Relaxed surfaces of NbTe5 (Cmcm)

Miller indices refer to the conventional cell with roughly a = 3.8 Å, b = 15.0 Å, c = 14.0 Å. A slab's termination, or an adsorbate's site, needn't be the most stable one. Unless it was free, the lattice is the bulk crystal's, which may come from another functional.

A (010) slab (2 Nb and 10 Te atoms), relaxed in RPBE:
12
Lattice="3.732 0 0 0 13.94 0 0 0 19.4673" pbc="T T F"
Te 0 9.075 7.276
Te 0 11.835 7.276
Te 1.866 3.485 8.257
Te 0 0.938 9.017
Te 0 6.032 9.017
Nb 1.866 10.455 9.016
Nb 0 3.485 10.452
Te 1.866 7.908 10.451
Te 1.866 13.001 10.451
Te 0 10.455 11.211
Te 1.866 2.105 12.191
Te 1.866 4.865 12.191

A (010) slab with H added as an adsorbate (1 H, 4 Nb and 20 Te atoms), relaxed in RPBE with the first 12 atoms held:
25
Lattice="7.4641 0 0 0 13.94 0 0 0 19.4673" pbc="T T F"
Te 0 9.075 6.026
Te 3.732 9.075 6.026
Te 0 11.835 6.026
Te 3.732 11.835 6.026
Te 1.866 3.485 7.007
Te 5.598 3.485 7.007
Te 0 0.938 7.767
Te 3.732 0.938 7.767
Te 0 6.032 7.767
Te 3.732 6.032 7.767
Nb 1.866 10.455 7.766
Nb 5.598 10.455 7.766
Te 1.869 7.952 9.137
Te 5.601 7.906 9.187
Te 1.868 13.003 9.19
Te 5.6 13.009 9.206
Nb 0.138 3.484 9.267
Nb 3.595 3.483 9.267
Te 3.738 10.458 9.964
Te 7.461 10.457 9.964
Te 1.865 1.906 10.853
Te 5.602 2.112 10.912
Te 5.598 4.839 10.9
Te 1.869 5.085 10.975
H 1.895 4.32 12.505

A (010) slab with H added as an adsorbate (1 H, 4 Nb and 20 Te atoms), relaxed in RPBE with the first 12 atoms held:
25
Lattice="7.4641 0 0 0 13.94 0 0 0 19.4673" pbc="T T F"
Te 0 9.075 6.026
Te 3.732 9.075 6.026
Te 0 11.835 6.026
Te 3.732 11.835 6.026
Te 1.866 3.485 7.007
Te 5.598 3.485 7.007
Te 0 0.938 7.767
Te 3.732 0.938 7.767
Te 0 6.032 7.767
Te 3.732 6.032 7.767
Nb 1.866 10.455 7.766
Nb 5.598 10.455 7.766
Te 1.866 12.959 9.079
Te 1.865 7.929 9.16
Te 5.597 7.899 9.197
Te 5.599 12.999 9.189
Nb 0.131 3.498 9.281
Nb 3.601 3.5 9.281
Te 3.736 10.457 9.962
Te 7.459 10.454 9.962
H 1.871 0.474 10.814
Te 1.867 5.146 10.847
Te 5.598 2.12 10.892
Te 5.601 4.847 10.941
Te 1.867 2.168 11.24

A (010) slab with OH added as an adsorbate (1 H, 4 Nb, 1 O and 20 Te atoms), relaxed in RPBE with the first 12 atoms held:
26
Lattice="7.4641 0 0 0 13.94 0 0 0 19.4673" pbc="T T F"
Te 0 9.075 6.026
Te 3.732 9.075 6.026
Te 0 11.835 6.026
Te 3.732 11.835 6.026
Te 1.866 3.485 7.007
Te 5.598 3.485 7.007
Te 0 0.938 7.767
Te 3.732 0.938 7.767
Te 0 6.032 7.767
Te 3.732 6.032 7.767
Nb 1.866 10.455 7.766
Nb 5.598 10.455 7.766
Te 1.896 12.987 9.143
Nb 3.685 3.512 9.193
Te 1.857 7.921 9.165
Te 5.599 7.905 9.188
Te 5.614 13.003 9.184
Nb 0.03 3.449 9.263
Te 0.002 10.49 9.956
Te 3.733 10.457 9.956
Te 5.473 2.113 10.934
Te 5.61 4.844 10.944
Te 1.938 4.904 10.869
Te 1.595 2.066 11.252
O 0.485 0.273 11.79
H 0.853 13.937 12.649

A (010) slab with OH added as an adsorbate (1 H, 4 Nb, 1 O and 20 Te atoms), relaxed in RPBE with the first 12 atoms held:
26
Lattice="7.4641 0 0 0 13.94 0 0 0 19.4673" pbc="T T F"
Te 0 9.075 6.026
Te 3.732 9.075 6.026
Te 0 11.835 6.026
Te 3.732 11.835 6.026
Te 1.866 3.485 7.007
Te 5.598 3.485 7.007
Te 0 0.938 7.767
Te 3.732 0.938 7.767
Te 0 6.032 7.767
Te 3.732 6.032 7.767
Nb 1.866 10.455 7.766
Nb 5.598 10.455 7.766
Nb 0.002 3.484 9.206
Nb 3.728 3.484 9.206
Te 1.863 7.897 9.185
Te 5.6 7.887 9.162
Te 5.601 13.01 9.201
Te 1.858 13.018 9.519
Te 3.763 10.382 9.945
Te 7.429 10.381 9.949
Te 1.865 2.067 10.907
Te 5.598 2.087 10.917
Te 5.597 4.849 10.952
Te 1.865 4.856 10.952
O 1.699 12.331 11.56
H 2.564 12.514 11.971

A (010) slab (4 Nb and 20 Te atoms), relaxed in RPBE with the first 12 atoms held:
24
Lattice="7.4641 0 0 0 13.94 0 0 0 19.4673" pbc="T T F"
Te 0 9.075 6.026
Te 3.732 9.075 6.026
Te 0 11.835 6.026
Te 3.732 11.835 6.026
Te 1.866 3.485 7.007
Te 5.598 3.485 7.007
Te 0 0.938 7.767
Te 3.732 0.938 7.767
Te 0 6.032 7.767
Te 3.732 6.032 7.767
Nb 1.866 10.455 7.766
Nb 5.598 10.455 7.766
Nb 0 3.486 9.207
Nb 3.732 3.486 9.207
Te 1.866 7.892 9.186
Te 5.598 7.893 9.186
Te 1.865 13.016 9.189
Te 5.597 13.015 9.189
Te 0 10.454 9.959
Te 3.732 10.453 9.959
Te 1.868 2.104 10.947
Te 5.599 2.103 10.944
Te 1.865 4.866 10.946
Te 5.597 4.863 10.948

A (010) slab with N added as an adsorbate (1 N, 4 Nb and 20 Te atoms), relaxed in RPBE with the first 12 atoms held:
25
Lattice="7.4641 0 0 0 13.94 0 0 0 19.4673" pbc="T T F"
Te 0 9.075 6.026
Te 3.732 9.075 6.026
Te 0 11.835 6.026
Te 3.732 11.835 6.026
Te 1.866 3.485 7.007
Te 5.598 3.485 7.007
Te 0 0.938 7.767
Te 3.732 0.938 7.767
Te 0 6.032 7.767
Te 3.732 6.032 7.767
Nb 1.866 10.455 7.766
Nb 5.598 10.455 7.766
Te 1.878 13.002 9.143
Te 1.859 7.874 9.186
Te 5.601 7.895 9.178
Te 5.606 13.001 9.203
Nb 0.239 3.448 9.301
Nb 3.481 3.535 9.399
N 1.812 4.593 9.999
Te 3.733 10.414 9.958
Te 7.458 10.459 9.96
Te 5.569 2.149 10.9
Te 5.742 4.904 10.85
Te 1.773 1.598 11.112
Te 2.212 4.263 11.995
